Relaxed structures from a DFT study of interstitial H near the interface of Si4O5N2 on Si(001)

They can include metastable forms and reference structures, such as a clean host or a free molecule. Learned potentials proposed many of the starting structures, and made any amorphous part.

A periodic cell (H7N22O54Si154, charge -1), relaxed in r2SCAN:
237
Lattice="11.5491 0 0 0 11.5491 0 -0.5436 -0.5228 28.8671" pbc="T T T"
O 10.9 7.29 0.153
O 3.294 11.326 0.313
O 0.385 11.353 0.289
Si 10.29 11.419 0.493
Si 2.189 3.559 0.643
Si 9.289 3.844 0.563
O 5.14 6.025 0.582
Si 4.562 7.535 0.643
Si 4.937 11.252 0.617
Si 5.19 3.285 0.816
Si 9.456 7.448 0.994
Si 2.262 7.59 1.005
Si 1.836 11.354 1.111
Si 9.55 1.79 1.804
O 5.545 8.073 1.827
Si 5.46 5.237 2.029
Si 1.781 5.526 2.01
Si 9.541 9.58 1.952
Si 5.476 1.458 2.124
Si 1.827 1.83 2.221
Si 9.363 5.518 2.221
Si 5.523 9.664 2.279
Si 1.806 9.425 2.368
Si 7.572 1.722 3.257
Si 11.343 1.862 3.403
Si 7.376 5.606 3.411
Si 11.391 5.56 3.418
Si 7.604 9.654 3.383
Si 3.636 5.561 3.495
Si 11.327 9.457 3.506
Si 3.686 1.726 3.62
Si 3.676 9.567 3.73
Si 7.483 3.652 4.729
Si 7.485 7.612 4.7
Si 7.57 -0.064 4.813
Si 11.342 7.5 4.805
Si 11.351 11.451 4.775
Si 3.687 3.688 4.906
Si 11.366 3.706 4.851
Si 3.684 7.513 4.863
Si 3.63 11.45 5.042
Si 9.395 7.535 6.131
Si 1.656 -0.109 6.246
Si 9.466 -0.102 6.186
Si 1.734 3.686 6.229
Si 5.629 3.676 6.21
Si 9.403 3.705 6.157
Si 1.723 7.536 6.179
Si 5.624 7.558 6.176
Si 5.644 11.43 6.215
Si 5.635 5.63 7.548
Si 9.407 5.633 7.537
Si 1.698 9.479 7.526
Si 5.6 9.483 7.543
Si 9.433 9.483 7.504
Si 1.712 1.785 7.606
Si 5.612 1.771 7.588
Si 9.444 1.798 7.565
Si 1.733 5.632 7.573
Si 3.667 1.76 8.919
Si 7.524 1.768 8.936
Si 3.685 5.638 8.914
Si 7.52 5.635 8.946
Si 11.344 5.636 8.923
Si 3.634 9.5 8.869
Si 7.521 9.494 8.897
Si 11.35 9.49 8.896
Si 11.354 1.787 8.954
Si -0.184 -0.156 10.303
Si 3.643 -0.161 10.283
Si 7.507 -0.155 10.305
Si -0.185 3.701 10.295
Si 3.671 3.684 10.261
Si 7.511 3.688 10.275
Si -0.179 7.594 10.268
Si 3.647 7.601 10.255
Si 7.525 7.592 10.273
Si 1.76 3.667 11.642
Si 5.585 3.695 11.629
Si 9.426 3.652 11.618
Si 9.458 7.61 11.621
Si 5.577 7.67 11.601
Si 1.749 -0.156 11.692
Si 9.439 -0.152 11.659
Si 5.552 -0.142 11.657
Si 1.736 7.558 11.663
Si 9.504 5.626 12.841
Si 5.531 5.708 12.844
Si 5.537 1.772 13.027
Si 9.434 1.75 13.036
Si 1.73 5.588 12.983
Si 1.705 1.768 13.073
Si 1.791 9.471 13.077
Si 5.612 9.539 13.098
Si 9.445 9.505 13.058
Si 7.524 5.783 14.019
Si -0.224 5.375 14.29
Si 3.688 5.686 14.308
Si 7.474 1.729 14.363
Si -0.167 9.428 14.398
Si -0.23 1.771 14.455
Si 3.639 1.834 14.452
Si 3.713 9.477 14.513
Si 7.555 9.631 14.503
Si 7.398 3.864 15.261
Si -0.152 7.356 15.497
Si 7.526 7.554 15.575
Si -0.188 -0.21 15.79
Si 3.717 -0.09 15.82
Si 3.685 3.835 15.759
Si -0.138 3.606 15.936
Si 3.725 7.498 15.858
Si 7.621 -0.01 16.046
Si 9.151 3.82 16.696
Si 5.708 4.445 16.745
Si 9.477 7.064 16.755
Si 5.777 6.797 16.922
Si 1.651 6.96 16.914
Si 1.731 0.18 17.041
H 1.726 1.676 17.065
Si 5.575 -0.038 17.298
Si 2.265 4.684 17.445
N 9.281 5.407 17.387
Si 9.687 -0.047 17.468
O 8.331 2.723 17.731
O 1.34 7.959 18.198
O 5.36 10.113 18.202
O 6.09 3.952 18.307
H 3.405 5.281 18.283
N 5.654 1.347 18.42
N 9.762 7.612 18.4
O 9.476 10.217 18.448
O 10.25 1.09 18.548
O 6.276 6.978 18.486
Si 6.935 2.591 18.567
O 1.786 3.563 18.568
Si 9.692 5.98 18.92
Si 1.837 -0.062 19.382
Si 9.387 8.916 19.403
O 11.116 5.424 19.462
Si 4.424 9.939 19.543
N 3.561 -0.103 19.615
O 3.409 8.669 19.568
Si 1.796 8.386 19.678
Si 4.539 1.325 19.779
Si 7.129 7.051 19.86
N 1.034 1.435 20.032
N 7.798 8.652 20.003
Si 10.857 1.292 20.053
O 7.432 2.304 20.078
Si 1.885 3 20.072
N 8.475 5.911 20.108
N 1.185 9.991 20.09
N 3.469 2.511 20.584
O 1.347 7.089 20.644
O 7.563 -0.312 20.795
Si 0.436 5.691 20.806
O 10.368 9.002 20.753
O 5.411 9.702 20.805
O 10.557 -0.03 20.932
O 10.149 2.491 20.898
H 6.14 6.827 20.916
O 1.315 4.288 21.007
Si 7.016 9.735 21.051
Si 7.059 1.181 21.206
Si -0.124 10.182 21.186
N 5.381 1.169 21.329
Si 9.005 5.642 21.709
N 10.738 5.874 22.022
H 2.946 0.478 22.097
Si 3.892 1.596 22.067
O 8.623 4.154 22.221
Si 9.248 2.669 22.253
O 7.994 1.648 22.443
O 8.089 6.681 22.557
O 7.314 9.265 22.592
O 0.505 10.365 22.688
Si 7.222 7.812 23.302
O 5.631 7.429 23.36
O 3.947 2.042 23.641
O 10.165 2.449 23.56
H 1.29 4.782 23.702
Si 10.948 6.164 23.706
O 10.785 7.75 24.064
Si 0.991 10.892 24.164
H 7.064 4.388 24.32
N 0.849 5.467 24.303
O 3.215 8.093 24.332
O 2.5 -0.067 24.371
O 9.645 5.535 24.463
O 0.045 0.559 24.642
Si 4.697 7.515 24.677
Si 3.572 1.04 24.905
Si 10.473 1.674 24.937
N 7.824 7.749 24.911
N 0.867 9.486 25.132
N 7.101 4.952 25.158
Si 8.375 6.088 25.307
Si 10.893 8.757 25.336
O 4.902 0.267 25.416
O 4.59 6.029 25.363
O 9.777 9.919 25.427
Si 2.186 8.504 25.541
O 9.192 0.927 25.594
N 5.367 8.621 25.813
O 10.978 2.792 25.978
Si 1.339 5.552 25.955
Si 7.049 8.832 26.023
N 7.261 10.555 26.015
O 3.023 1.953 26.126
Si 5.724 5.146 26.154
O 1.805 7.078 26.217
Si 8.888 11.021 26.234
O 2.469 4.473 26.385
Si 5.921 -0.08 26.647
O 10.868 7.916 26.714
O 2.951 9.383 26.65
N 5.089 3.674 26.782
N 8.857 6.156 26.935
Si 3.394 3.289 27.003
N -0.005 5.26 27
Si 4.445 9.103 27.166
O 6.479 1.3 27.293
Si -0.404 3.622 27.344
O 6.282 6.035 27.406
Si 10.446 6.512 27.416
O 7.443 8.383 27.542
O 9.213 11.017 27.827
Si 6.072 2.756 27.917
Si 7.614 6.797 27.939
N 5.091 10.539 27.875
O 0.719 2.833 28.186
O 4.367 7.887 28.21
O 9.89 3.609 28.331
O 7.43 3.446 28.458
H 1.197 7.313 28.518
N 3.184 2.989 28.719

A periodic cell (H7N22O54Si154, charge -1), relaxed in r2SCAN:
237
Lattice="11.5491 0 0 0 11.5491 0 -0.5436 -0.5228 28.8671" pbc="T T T"
O 10.911 7.29 0.154
O 3.306 11.342 0.321
O 0.399 11.368 0.297
Si 10.304 11.427 0.504
Si 9.3 3.85 0.556
O 5.152 6.037 0.591
Si 4.948 11.266 0.626
Si 2.196 3.576 0.662
Si 4.574 7.548 0.654
Si 5.192 3.296 0.825
Si 9.47 7.457 0.999
Si 2.274 7.604 1.013
Si 1.849 11.37 1.119
Si 9.565 1.803 1.807
O 5.554 8.086 1.84
Si 5.474 5.248 2.037
Si 1.797 5.544 2.025
Si 9.558 9.589 1.959
Si 5.488 1.471 2.133
Si 1.841 1.844 2.234
Si 9.385 5.524 2.219
Si 5.537 9.678 2.287
Si 1.822 9.441 2.376
Si 7.588 1.74 3.259
Si 11.355 1.878 3.409
Si 7.396 5.618 3.412
Si 11.405 5.576 3.427
Si 7.621 9.669 3.387
Si 3.654 5.579 3.507
Si 11.343 9.472 3.513
Si 3.7 1.744 3.63
Si 3.691 9.586 3.738
Si 7.5 3.667 4.734
Si 7.503 7.626 4.701
Si 11.366 -0.081 4.78
Si 7.589 -0.045 4.812
Si 11.358 7.516 4.812
Si 3.702 3.705 4.917
Si 11.382 3.721 4.859
Si 3.701 7.533 4.874
Si 3.643 -0.08 5.049
Si 9.411 7.553 6.137
Si 5.663 -0.094 6.212
Si 9.481 -0.083 6.19
Si 1.749 3.704 6.238
Si 5.648 3.695 6.217
Si 9.418 3.721 6.163
Si 1.738 7.555 6.188
Si 5.645 7.58 6.182
Si 1.669 -0.09 6.253
Si 9.424 5.65 7.541
Si 1.711 9.499 7.534
Si 5.623 9.515 7.539
Si 9.449 9.503 7.507
Si 1.726 1.803 7.616
Si 5.631 1.789 7.595
Si 9.459 1.815 7.572
Si 1.748 5.65 7.58
Si 5.653 5.652 7.551
Si 3.684 1.78 8.925
Si 7.542 1.786 8.946
Si 3.703 5.661 8.914
Si 7.538 5.656 8.947
Si 11.358 5.656 8.93
Si 3.658 9.53 8.86
Si 7.539 9.521 8.9
Si 11.36 9.511 8.904
Si 11.368 1.807 8.964
Si 3.671 7.634 10.239
Si -0.172 -0.135 10.316
Si 3.658 -0.142 10.288
Si 7.533 -0.134 10.321
Si -0.171 3.722 10.303
Si 3.686 3.706 10.263
Si 7.53 3.71 10.278
Si -0.169 7.616 10.273
Si 7.542 7.616 10.265
Si 1.777 3.706 11.644
Si 5.603 3.71 11.629
Si 9.438 3.693 11.627
Si 1.766 7.597 11.638
Si 9.461 7.638 11.622
Si 5.596 7.679 11.591
Si 1.761 -0.135 11.699
Si 5.57 -0.137 11.659
Si 9.462 -0.122 11.694
Si 5.552 5.723 12.846
Si 9.531 5.663 12.851
Si 5.561 1.779 13.017
Si 1.729 5.647 12.954
Si 1.736 1.799 13.069
Si 9.447 1.802 13.059
Si 1.795 9.487 13.082
Si 5.63 9.536 13.094
Si 9.467 9.52 13.082
Si 7.544 5.793 14.027
Si -0.193 5.344 14.269
Si 3.687 5.694 14.28
Si 7.478 1.743 14.38
Si 3.671 1.829 14.441
Si -0.147 9.421 14.436
Si -0.193 1.731 14.454
Si 3.728 9.46 14.499
Si 7.563 9.634 14.512
Si 7.337 3.879 15.277
Si -0.125 7.317 15.476
Si 7.544 7.557 15.592
Si 3.599 3.84 15.734
Si -0.181 -0.215 15.822
Si 3.754 -0.116 15.793
Si 3.735 7.484 15.856
Si 7.62 -0.006 16.058
Si -0.236 3.306 16.197
Si 9.065 3.833 16.748
Si 5.617 4.455 16.779
Si 9.507 7.066 16.767
Si 5.779 6.806 16.93
Si 1.681 6.888 16.9
Si 1.781 0.164 17.01
H 1.954 1.65 17.062
Si 1.716 4.405 17.089
Si 5.574 -0.043 17.31
H -0.073 2.249 17.272
N 9.254 5.418 17.405
Si 9.663 -0.058 17.493
O 8.254 2.752 17.781
O 1.363 7.86 18.203
O 5.345 10.108 18.212
O 6 3.955 18.338
N 5.628 1.335 18.445
N 9.784 7.601 18.424
O 9.461 10.173 18.423
O 6.264 6.977 18.501
Si 6.864 2.605 18.611
O 2.062 3.753 18.582
O 10.097 1.039 18.654
Si 9.677 5.974 18.937
Si 1.826 -0.059 19.341
Si 9.387 8.906 19.416
O 11.099 5.391 19.464
N 3.539 -0.117 19.632
O 3.397 8.657 19.577
Si 4.41 9.93 19.553
Si 1.785 8.368 19.667
Si 4.519 1.304 19.805
N 1.017 1.486 19.93
Si 7.119 7.053 19.876
Si 1.913 3.036 20.026
N 7.796 8.649 20.015
N 1.161 9.985 20.04
Si 10.84 1.304 20.076
O 7.359 2.34 20.127
N 8.46 5.907 20.122
N 3.462 2.502 20.595
O 1.325 7.088 20.653
O 7.549 -0.301 20.797
Si 0.422 5.683 20.805
O 10.358 9.025 20.77
O 5.406 9.693 20.808
O 10.134 2.502 20.924
H 6.129 6.829 20.931
O 10.624 0.001 21.008
O 1.303 4.281 20.988
Si 7.012 9.741 21.055
Si 7.028 1.183 21.235
Si -0.101 10.178 21.192
N 5.349 1.133 21.362
Si 8.993 5.641 21.725
N 10.729 5.868 22.025
H 2.883 0.5 22.114
Si 3.86 1.592 22.084
O 8.599 4.159 22.242
Si 9.227 2.674 22.275
O 7.977 1.646 22.463
O 8.087 6.692 22.565
O 7.311 9.277 22.598
O 0.575 10.313 22.678
Si 7.221 7.825 23.312
O 5.631 7.44 23.369
O 10.145 2.466 23.582
O 3.93 2.045 23.655
H 1.272 4.768 23.711
Si 10.948 6.17 23.707
O 10.789 7.757 24.062
Si 1.01 10.877 24.158
H 7.062 4.399 24.325
N 0.851 5.474 24.302
O 3.217 8.102 24.345
O 2.511 -0.074 24.395
O 9.644 5.545 24.468
O 0.041 0.546 24.583
Si 4.7 7.526 24.689
Si 3.575 1.042 24.924
Si 10.491 1.668 24.935
N 7.826 7.76 24.918
N 0.87 9.488 25.147
N 7.1 4.962 25.164
Si 8.375 6.097 25.314
Si 10.897 8.757 25.34
O 4.915 0.28 25.424
O 4.592 6.04 25.374
O 9.782 9.919 25.436
O 9.219 0.93 25.616
Si 2.189 8.506 25.556
N 5.372 8.635 25.822
O 11.041 2.768 25.974
Si 1.341 5.552 25.956
Si 7.054 8.843 26.032
N 7.271 10.566 26.025
O 3.029 1.951 26.147
Si 5.726 5.156 26.164
O 1.809 7.076 26.224
Si 8.9 11.023 26.247
O 2.468 4.47 26.383
Si 5.932 -0.068 26.656
O 10.874 7.91 26.713
O 2.953 9.383 26.668
N 5.091 3.683 26.79
N 8.858 6.162 26.941
Si 3.397 3.296 27.014
N -0.004 5.254 26.997
Si 4.453 9.114 27.177
O 6.491 1.313 27.302
Si -0.394 3.613 27.339
O 6.286 6.045 27.413
Si 10.45 6.508 27.418
O 7.449 8.392 27.55
O 9.222 11.013 27.84
Si 6.073 2.767 27.928
Si 7.619 6.806 27.947
N 5.099 10.553 27.882
O 0.715 2.845 28.216
O 4.383 7.899 28.222
O 9.869 3.585 28.283
O 7.42 3.466 28.483
H 1.207 7.321 28.526
N 3.186 3.006 28.73

A periodic cell (H7N22O54Si154, charge +1), relaxed in r2SCAN:
237
Lattice="11.5491 0 0 0 11.5491 0 -0.5436 -0.5228 28.8671" pbc="T T T"
O 10.919 7.298 0.16
O 3.313 11.326 0.321
O 0.405 11.352 0.296
Si 10.31 11.42 0.494
Si 9.305 3.846 0.566
O 5.162 6.027 0.588
Si 4.955 11.255 0.624
Si 2.203 3.559 0.651
Si 4.581 7.537 0.65
Si 5.204 3.286 0.822
Si 9.476 7.449 1.002
Si 2.28 7.588 1.008
Si 1.854 11.353 1.116
Si 9.568 1.791 1.805
O 5.561 8.073 1.838
Si 5.48 5.238 2.033
Si 1.799 5.527 2.016
Si 9.558 9.582 1.955
Si 5.493 1.46 2.132
Si 1.844 1.828 2.228
Si 9.385 5.517 2.227
Si 5.541 9.665 2.283
Si 1.825 9.423 2.372
Si 7.591 1.722 3.258
Si 11.359 1.86 3.405
Si 7.396 5.606 3.414
Si 11.41 5.56 3.423
Si 7.623 9.654 3.385
Si 3.655 5.562 3.499
Si 11.345 9.456 3.507
Si 3.704 1.726 3.625
Si 3.694 9.567 3.734
Si 7.502 3.65 4.73
Si 7.503 7.612 4.7
Si 7.588 -0.064 4.814
Si 11.36 7.5 4.806
Si 11.369 11.449 4.776
Si 3.705 3.688 4.909
Si 11.384 3.704 4.853
Si 3.703 7.514 4.867
Si 3.646 11.449 5.045
Si 9.412 7.534 6.13
Si 1.673 -0.112 6.247
Si 9.483 -0.104 6.187
Si 1.752 3.684 6.229
Si 5.648 3.673 6.211
Si 9.42 3.702 6.157
Si 1.74 7.535 6.179
Si 5.644 7.559 6.18
Si 5.662 11.428 6.216
Si 5.652 5.628 7.545
Si 9.424 5.631 7.533
Si 1.714 9.476 7.527
Si 5.621 9.485 7.548
Si 9.45 9.48 7.503
Si 1.73 1.783 7.606
Si 5.629 1.768 7.589
Si 9.46 1.795 7.565
Si 1.75 5.63 7.57
Si 3.683 1.756 8.918
Si 7.542 1.761 8.937
Si 3.702 5.635 8.909
Si 7.538 5.632 8.941
Si 11.359 5.634 8.917
Si 3.651 9.499 8.867
Si 7.544 9.493 8.902
Si 11.364 9.488 8.895
Si 11.371 1.782 8.951
Si 3.667 7.598 10.248
Si -0.169 -0.159 10.304
Si 3.657 -0.165 10.282
Si 7.53 -0.157 10.314
Si -0.168 3.699 10.286
Si 3.689 3.682 10.256
Si 7.525 3.685 10.268
Si -0.165 7.59 10.262
Si 7.537 7.585 10.271
Si 9.442 3.643 11.605
Si 1.775 3.661 11.632
Si 5.603 3.689 11.624
Si 1.753 7.564 11.648
Si 9.471 7.614 11.614
Si 5.591 7.663 11.603
Si 1.76 -0.166 11.691
Si 5.567 -0.157 11.651
Si 9.465 -0.152 11.675
Si 9.49 5.618 12.819
Si 5.547 5.7 12.846
Si 5.56 1.759 13.005
Si 9.445 1.764 13.049
Si 1.769 5.592 12.956
Si 1.743 1.764 13.064
Si 1.804 9.461 13.08
Si 5.615 9.528 13.1
Si 9.454 9.496 13.067
Si 7.538 5.777 14.031
Si -0.212 5.44 14.231
Si 3.705 5.678 14.31
Si -0.192 1.712 14.449
Si 7.479 1.711 14.366
Si 3.676 1.806 14.433
Si -0.155 9.424 14.403
Si 3.717 9.47 14.523
Si 7.558 9.646 14.498
Si 7.345 3.851 15.261
Si -0.095 7.349 15.524
Si 7.519 7.568 15.565
Si 3.626 3.803 15.737
Si -0.179 -0.235 15.818
Si 3.736 -0.099 15.821
Si -0.217 3.637 15.838
Si 3.737 7.487 15.869
Si 7.621 -0.013 16.059
Si 9.097 3.754 16.708
Si 5.635 4.438 16.783
Si 9.499 7.194 16.75
Si 5.778 6.803 16.94
Si 1.706 6.884 16.945
Si 1.751 0.175 17.034
H 1.733 1.674 17.045
Si 1.742 4.379 17.081
Si 5.579 -0.045 17.314
Si 9.685 -0.036 17.477
N 9.099 5.417 17.468
H 8.088 5.541 17.624
O 8.312 2.709 17.759
O 1.359 7.856 18.23
O 5.369 10.107 18.218
O 6.101 3.963 18.327
N 5.644 1.347 18.43
N 9.759 7.639 18.418
O 10.25 1.116 18.535
O 6.379 6.929 18.479
O 9.474 10.228 18.453
Si 6.907 2.575 18.602
O 2 3.704 18.557
Si 9.711 6.049 19.012
Si 1.847 -0.057 19.369
O 11.139 5.442 19.424
Si 9.381 8.958 19.443
N 3.563 -0.105 19.619
O 3.418 8.662 19.558
Si 4.429 9.939 19.559
Si 1.809 8.377 19.692
Si 4.541 1.319 19.804
Si 7.134 7.076 19.913
Si 10.87 1.321 20.043
N 1.048 1.483 19.957
Si 1.929 3.028 20.038
N 7.795 8.673 20.025
O 7.419 2.313 20.103
N 8.485 5.936 20.148
N 1.188 9.988 20.063
N 3.489 2.524 20.58
O 1.355 7.092 20.666
O 7.562 -0.3 20.801
Si 0.448 5.695 20.815
O 10.376 9.024 20.766
O 5.41 9.702 20.821
O 10.599 -0.012 20.908
O 10.15 2.506 20.892
H 6.106 6.843 20.924
O 1.313 4.287 20.963
Si 7.012 9.754 21.088
Si 7.057 1.186 21.24
Si -0.097 10.197 21.196
N 5.378 1.161 21.347
Si 9.011 5.648 21.766
N 10.75 5.872 22.019
H 2.916 0.52 22.092
Si 3.891 1.612 22.089
O 8.618 4.153 22.224
Si 9.262 2.673 22.269
O 8.009 1.65 22.457
O 8.084 6.713 22.548
O 7.323 9.284 22.615
O 0.545 10.383 22.676
Si 7.227 7.831 23.336
O 5.642 7.444 23.366
O 10.192 2.458 23.558
O 3.96 2.053 23.653
Si 10.969 6.171 23.719
H 1.195 4.666 23.771
O 10.816 7.756 24.061
Si 1.018 10.902 24.173
H 7.081 4.375 24.34
N 0.864 5.461 24.303
O 3.232 8.105 24.334
O 2.527 -0.06 24.368
O 9.637 5.549 24.43
O 0.067 0.571 24.628
Si 4.709 7.522 24.691
Si 3.592 1.045 24.925
Si 10.496 1.681 24.945
N 7.842 7.756 24.927
N 0.884 9.495 25.128
N 7.111 4.96 25.163
Si 8.386 6.089 25.32
Si 10.911 8.765 25.341
O 4.926 0.277 25.422
O 4.603 6.034 25.368
O 9.795 9.926 25.419
Si 2.203 8.512 25.543
O 9.214 0.933 25.591
N 5.384 8.626 25.824
O 11.005 2.804 25.974
Si 1.355 5.554 25.964
Si 7.064 8.84 26.045
N 7.28 10.56 26.024
O 3.034 1.956 26.137
Si 5.735 5.15 26.164
O 1.811 7.084 26.204
Si 8.908 11.026 26.237
O 2.483 4.475 26.388
Si 5.942 -0.073 26.658
O 10.883 7.92 26.712
O 2.964 9.387 26.656
N 5.103 3.678 26.79
N 8.877 6.157 26.941
Si 3.409 3.294 27.015
N 0.012 5.264 27.008
Si 4.459 9.109 27.176
O 6.502 1.306 27.301
Si -0.387 3.625 27.352
O 6.299 6.043 27.409
Si 10.465 6.518 27.424
O 7.464 8.385 27.558
O 9.24 11.021 27.827
Si 6.087 2.761 27.926
Si 7.632 6.796 27.948
N 5.108 10.546 27.882
O 0.732 2.834 28.194
O 4.381 7.894 28.22
O 9.899 3.605 28.326
O 7.44 3.458 28.473
H 1.218 7.31 28.52
N 3.198 2.993 28.729

A periodic cell (H7N22O54Si154, charge -1), relaxed in r2SCAN:
237
Lattice="11.5491 0 0 0 11.5491 0 -0.5436 -0.5228 28.8671" pbc="T T T"
O 10.925 7.287 0.153
O 0.408 11.346 0.289
O 3.314 11.321 0.318
Si 10.312 11.418 0.484
Si 2.196 3.558 0.644
Si 9.309 3.839 0.562
O 5.159 6.022 0.588
Si 4.582 7.533 0.649
Si 4.957 11.249 0.621
Si 5.199 3.282 0.825
Si 9.482 7.445 0.996
Si 2.281 7.586 1.007
Si 1.856 11.348 1.114
Si 9.57 1.783 1.802
O 5.563 8.069 1.835
Si 5.481 5.234 2.034
Si 1.798 5.524 2.014
Si 9.563 9.578 1.95
Si 5.492 1.453 2.13
Si 1.843 1.825 2.224
Si 9.389 5.513 2.219
Si 5.544 9.661 2.284
Si 1.828 9.42 2.373
Si 7.593 1.714 3.257
Si 11.36 1.852 3.405
Si 7.401 5.6 3.41
Si 11.411 5.556 3.422
Si 7.628 9.648 3.385
Si 3.656 5.555 3.499
Si 11.347 9.452 3.508
Si 3.702 1.719 3.625
Si 3.697 9.561 3.737
Si 7.508 3.645 4.726
Si 7.509 7.604 4.701
Si 7.591 -0.071 4.816
Si 11.363 7.494 4.809
Si 11.372 11.442 4.781
Si 3.707 3.682 4.91
Si 11.385 3.698 4.85
Si 3.706 7.507 4.871
Si 3.648 11.444 5.049
Si 9.416 7.526 6.136
Si 9.486 -0.111 6.192
Si 1.75 3.678 6.228
Si 5.657 3.668 6.205
Si 9.424 3.695 6.158
Si 1.742 7.526 6.185
Si 5.65 7.548 6.182
Si 5.665 11.422 6.222
Si 1.676 11.43 6.255
Si 5.662 5.616 7.549
Si 9.429 5.621 7.54
Si 1.718 9.466 7.535
Si 9.454 9.473 7.51
Si 1.73 1.782 7.608
Si 5.638 1.77 7.589
Si 9.464 1.791 7.569
Si 1.75 5.617 7.576
Si 5.626 9.474 7.551
Si 3.689 1.768 8.91
Si 7.547 1.758 8.944
Si 3.708 5.617 8.907
Si 11.362 5.622 8.931
Si 3.658 9.483 8.873
Si 7.548 9.483 8.911
Si 11.367 9.478 8.906
Si 11.373 1.778 8.96
Si 7.546 5.621 8.952
Si 3.669 7.569 10.247
Si -0.163 -0.163 10.311
Si 3.676 -0.155 10.255
Si 7.539 -0.163 10.318
Si -0.168 3.689 10.307
Si 3.691 3.678 10.278
Si 7.534 3.675 10.286
Si -0.168 7.579 10.276
Si 7.545 7.574 10.282
Si 5.569 -0.161 11.641
Si 9.446 3.631 11.638
Si 5.612 3.68 11.645
Si 5.589 7.636 11.601
Si 9.473 7.602 11.641
Si 1.794 -0.154 11.66
Si 9.47 -0.166 11.687
Si 1.772 3.669 11.659
Si 1.759 7.545 11.651
Si 9.481 5.605 12.855
Si 5.565 5.689 12.874
Si 5.582 1.74 13.021
Si 1.726 5.595 13.006
Si 1.846 9.476 13.024
Si 9.455 1.741 13.076
Si 1.758 1.751 13.067
Si 5.619 9.514 13.066
Si 9.467 9.49 13.09
Si 7.542 5.77 14.092
Si -0.256 5.451 14.316
Si 3.699 5.676 14.306
Si -0.077 9.418 14.347
Si 7.487 1.666 14.406
Si 3.692 1.807 14.443
Si -0.166 1.676 14.464
Si 3.732 9.452 14.502
Si 7.526 9.593 14.485
Si 7.365 3.813 15.287
Si -0.151 7.412 15.546
Si 7.634 7.566 15.623
Si 3.639 3.814 15.747
Si 3.747 -0.119 15.815
Si -0.189 11.252 15.819
Si -0.26 3.58 15.858
Si 3.765 7.473 15.868
Si 7.644 -0.116 16.075
Si 9.617 8.348 16.746
Si 9.067 3.687 16.8
Si 5.666 4.447 16.793
H 8.862 5.916 16.771
Si 5.837 6.816 16.931
Si 1.688 6.907 16.9
Si 1.747 0.164 17.011
H 1.741 1.662 17.03
Si 1.714 4.384 17.049
Si 5.582 -0.08 17.326
Si 9.683 -0.195 17.499
N 9.168 5.252 17.49
O 8.258 2.564 17.76
O 1.375 7.865 18.212
O 6.066 3.925 18.337
O 5.339 10.096 18.259
N 9.728 7.777 18.433
O 10.299 1.059 18.495
N 5.615 1.31 18.452
O 1.996 3.716 18.533
O 6.27 7.011 18.513
Si 6.871 2.54 18.611
Si 9.678 6.12 18.834
O 9.377 10.366 18.779
Si 1.815 -0.047 19.349
O 11.109 5.547 19.385
O 3.386 8.673 19.598
Si 9.328 8.973 19.586
Si 4.393 9.944 19.592
N 3.523 -0.104 19.653
Si 1.776 8.389 19.678
Si 4.507 1.315 19.812
N 1.032 1.497 19.941
Si 7.107 7.064 19.902
Si 10.851 1.309 20.01
Si 1.898 3.046 20.008
N 1.134 9.997 20.044
O 7.362 2.314 20.13
N 8.513 6.01 20.092
N 7.734 8.666 20.126
N 3.458 2.543 20.578
O 1.335 7.121 20.67
O 10.11 2.501 20.848
Si 0.41 5.73 20.759
O 7.512 -0.296 20.906
O 1.273 4.312 20.922
H 6.114 6.749 20.932
O 10.336 9.038 20.911
O 5.349 9.723 20.881
O 10.622 0.032 20.979
Si 6.948 9.759 21.153
Si -0.11 10.212 21.219
Si 7.01 1.204 21.277
N 5.327 1.171 21.376
Si 9.017 5.68 21.683
N 10.745 5.885 22.004
H 2.836 0.575 22.116
Si 3.839 1.642 22.086
Si 9.244 2.695 22.229
O 8.632 4.187 22.182
O 7.97 1.705 22.48
O 8.102 6.704 22.559
O 7.257 9.29 22.689
O 0.584 10.375 22.688
Si 7.223 7.804 23.332
O 5.64 7.386 23.38
O 10.181 2.459 23.526
O 3.93 2.072 23.664
H 1.304 4.78 23.692
Si 10.961 6.163 23.692
O 10.809 7.748 24.06
Si 1.024 10.899 24.175
H 7.072 4.382 24.329
N 0.86 5.461 24.294
O 3.23 8.087 24.343
O 2.533 -0.07 24.398
O 9.658 5.537 24.456
O 0.068 0.57 24.622
Si 4.708 7.504 24.695
Si 3.591 1.051 24.924
Si 10.487 1.682 24.906
N 7.838 7.738 24.931
N 0.883 9.491 25.14
N 7.114 4.946 25.167
Si 8.393 6.079 25.314
Si 10.91 8.755 25.332
O 4.934 0.289 25.419
O 4.598 6.024 25.392
O 9.793 9.918 25.416
Si 2.198 8.501 25.547
O 9.209 0.926 25.565
N 5.384 8.62 25.82
Si 1.35 5.545 25.948
O 10.992 2.792 25.959
Si 7.067 8.83 26.036
N 7.281 10.553 26.024
O 3.038 1.946 26.154
Si 5.741 5.141 26.169
O 1.811 7.073 26.214
Si 8.91 11.024 26.222
O 2.481 4.468 26.382
Si 5.944 -0.077 26.653
O 10.877 7.914 26.71
O 2.964 9.374 26.661
N 5.103 3.67 26.795
N 8.875 6.146 26.942
Si 3.407 3.291 27.016
N 0.008 5.253 26.994
Si 4.462 9.102 27.171
O 6.505 1.298 27.308
Si -0.393 3.614 27.332
O 6.302 6.03 27.419
Si 10.464 6.508 27.415
O 7.46 8.38 27.555
O 9.247 11.029 27.814
Si 6.085 2.752 27.93
Si 7.635 6.792 27.946
N 5.107 10.541 27.877
O 0.731 2.832 28.182
O 4.389 7.888 28.22
O 9.897 3.588 28.312
O 7.437 3.449 28.477
H 1.219 7.309 28.519
N 3.194 2.995 28.731
